Relaxed surfaces of Zr6Ga2C (P21/c)

Miller indices refer to the conventional cell with roughly a = 5.8 Å, b = 7.1 Å, c = 10.4 Å, beta = 122.6°. A slab's termination, or an adsorbate's site, needn't be the most stable one. Unless it was free, the lattice is the bulk crystal's, which may come from another functional.

A (011) slab (4 C, 8 Ga and 24 Zr atoms, net moment 9.2 μB), relaxed in r2SCAN:
36
Lattice="5.7921 0 0 -0.1876 11.2208 0 0 0 24.5206" pbc="T T F"
Ga 0.399 0.056 7.371
Zr 2.002 9.221 7.692
Zr 0.506 6.029 8.12
Zr 0.826 2.76 8.248
Zr 3.679 0.732 8.336
Zr 3.848 4.026 8.418
Ga 3.27 6.685 8.553
Zr 4.809 9.021 8.833
C 2.798 10.092 9.505
C -0.029 4.425 9.554
Zr 0.819 11.146 10.088
Ga 2.537 2.237 10.334
Zr 1.948 4.893 10.673
Zr 2.107 8.211 10.659
Zr 4.902 6.116 10.904
Zr 5.169 2.814 11.115
Zr 3.606 11.036 11.413
Ga 5.306 8.834 11.519
Ga 0.486 4.536 13.002
Zr 2.186 2.334 13.108
Zr 0.623 10.556 13.406
Zr 0.89 7.254 13.617
Zr 3.844 8.477 13.848
Zr 3.685 5.16 13.862
Ga 3.255 11.133 14.186
Zr 4.973 2.224 14.433
C 2.994 3.278 15.016
C 0.029 8.945 14.966
Zr 0.984 4.349 15.688
Ga 2.522 6.685 15.968
Zr 1.944 9.344 16.103
Zr 2.301 1.417 16.185
Zr 4.966 10.61 16.272
Zr 5.286 7.342 16.401
Zr 3.79 4.149 16.828
Ga 5.581 2.094 17.15

A (10-2) slab (6 C, 12 Ga and 36 Zr atoms, net moment 12.6 μB), relaxed in r2SCAN:
54
Lattice="7.0716 0 0 0 10.5667 0 0 0 28.1059" pbc="T T F"
Zr 0.093 1.567 7.762
Zr 3.443 6.851 7.762
Zr 4.63 3.916 7.971
Zr 5.978 9.2 7.971
Ga 2.803 1.934 8.29
Ga 0.733 7.217 8.29
Zr 1.469 4.429 8.775
Zr 2.067 9.712 8.775
C 7.071 0.009 9.311
C 3.537 5.293 9.311
Zr 4.9 0.826 9.823
Zr 5.707 6.11 9.823
Ga 6.311 3.258 10.061
Ga 4.297 8.542 10.061
Zr 1.245 1.434 10.664
Zr 2.291 6.717 10.664
Zr 3.769 3.835 11.095
Zr 6.839 9.119 11.095
Zr 0.197 4.737 12.281
Zr 3.339 10.021 12.281
Zr 5.914 1.845 12.662
Zr 4.693 7.128 12.662
Ga 0.788 0.02 13.255
Ga 2.748 5.303 13.255
Zr 2.12 2.456 13.585
Zr 1.416 7.739 13.585
C 0 3.278 14.053
C 3.536 8.561 14.053
Zr 4.952 4.1 14.521
Zr 5.655 9.383 14.521
Ga 4.324 1.252 14.851
Ga 6.284 6.535 14.851
Zr 1.157 4.711 15.444
Zr 2.378 9.994 15.444
Zr 6.875 1.818 15.825
Zr 3.732 7.102 15.825
Zr 3.303 2.72 17.011
Zr 0.233 8.004 17.011
Zr 5.827 5.122 17.442
Zr 4.781 10.405 17.442
Ga 0.761 3.297 18.045
Ga 2.775 8.58 18.045
Zr 1.364 0.446 18.283
Zr 2.171 5.729 18.283
C 3.535 1.263 18.795
C 0.001 6.546 18.795
Zr 5.603 2.127 19.331
Zr 5.005 7.41 19.331
Ga 4.268 4.622 19.816
Ga 6.339 9.905 19.816
Zr 2.442 2.639 20.135
Zr 1.094 7.922 20.135
Zr 6.978 4.988 20.344
Zr 3.629 10.272 20.344

A (100) slab (6 C, 12 Ga and 36 Zr atoms, net moment 0.9 μB), relaxed in r2SCAN:
54
Lattice="7.0716 0 0 0 10.359 0 0 0 28.4565" pbc="T T F"
Zr 4.717 2.721 7.582
Zr 5.891 7.9 7.582
Ga 6.4 0.385 7.656
Ga 4.207 5.565 7.656
Zr 1.37 2.128 8.512
Zr 2.166 7.307 8.512
Zr 6.516 4.896 9.042
Zr 4.091 10.076 9.042
C 3.505 2.012 9.214
C 0.031 7.192 9.214
Zr 3.435 4.264 10.085
Zr 0.101 9.444 10.085
Zr 5.72 1.997 10.276
Zr 4.887 7.177 10.276
Ga 0.864 3.56 10.957
Ga 2.672 8.74 10.957
Zr 2.339 1.282 11.196
Zr 1.197 6.462 11.196
Zr 5.898 4.807 12.319
Zr 4.71 9.987 12.319
Ga 4.322 2.535 12.652
Ga 6.286 7.715 12.652
Zr 2.119 4.182 13.329
Zr 1.417 9.361 13.329
Zr 6.881 1.881 13.585
Zr 3.726 7.06 13.585
C 0 4.092 14.228
C 3.536 9.271 14.228
Zr 3.346 1.123 14.871
Zr 0.19 6.302 14.871
Zr 4.953 4.001 15.128
Zr 5.655 9.181 15.128
Ga 0.786 0.468 15.804
Ga 2.75 5.648 15.804
Zr 1.174 3.376 16.137
Zr 2.362 8.555 16.137
Zr 5.875 1.721 17.261
Zr 4.733 6.901 17.261
Ga 6.208 4.623 17.5
Ga 4.399 9.802 17.5
Zr 2.184 1.006 18.18
Zr 1.352 6.186 18.18
Zr 3.636 3.919 18.372
Zr 6.971 9.098 18.372
C 7.041 0.991 19.242
C 3.566 6.171 19.242
Zr 0.555 3.287 19.414
Zr 2.981 8.467 19.414
Zr 4.906 0.876 19.944
Zr 5.702 6.055 19.944
Ga 2.864 2.618 20.8
Ga 0.672 7.798 20.8
Zr 1.181 0.283 20.874
Zr 2.355 5.462 20.874

A (001) slab (4 C, 8 Ga and 24 Zr atoms, net moment 3.5 μB), relaxed in r2SCAN with the first 18 atoms held:
36
Lattice="5.7921 0 0 0 7.0716 0 0 0 30.7238" pbc="T T F"
Zr 5.346 0.197 11.946
Ga 0.647 2.749 11.856
Zr 3.811 3.733 11.866
Ga 2.718 6.285 11.956
Zr 2.335 1.425 13.656
Zr 1.228 4.713 13.683
C 3.177 3.536 14.084
Zr 5.127 2.359 14.485
Zr 4.019 5.647 14.512
Ga 3.637 0.787 16.212
Zr 1.009 6.874 16.222
Zr 2.544 3.338 16.302
Ga 5.708 4.323 16.312
Zr 5.325 2.111 18.012
Zr 4.217 5.895 18.039
C 0.375 0 18.44
Zr 2.325 1.177 18.841
Zr 1.217 4.96 18.868
Ga 3.399 0.796 7.447
Ga 5.492 4.246 7.608
Zr 0.683 6.945 7.632
Zr 2.427 3.356 7.858
Zr 5.115 2.116 9.308
Zr 4.04 5.907 9.284
C 0.194 7.07 9.755
Zr 2.146 1.207 10.138
Zr 1.049 4.94 10.139
Zr 4.018 3.7 20.47
Ga 0.869 2.771 20.594
Zr 5.513 0.252 20.663
Ga 2.897 6.255 20.677
Zr 2.588 1.47 22.295
Zr 1.492 4.653 22.484
C 3.426 3.52 22.801
Zr 4.347 5.535 23.026
Zr 5.288 2.452 23.127
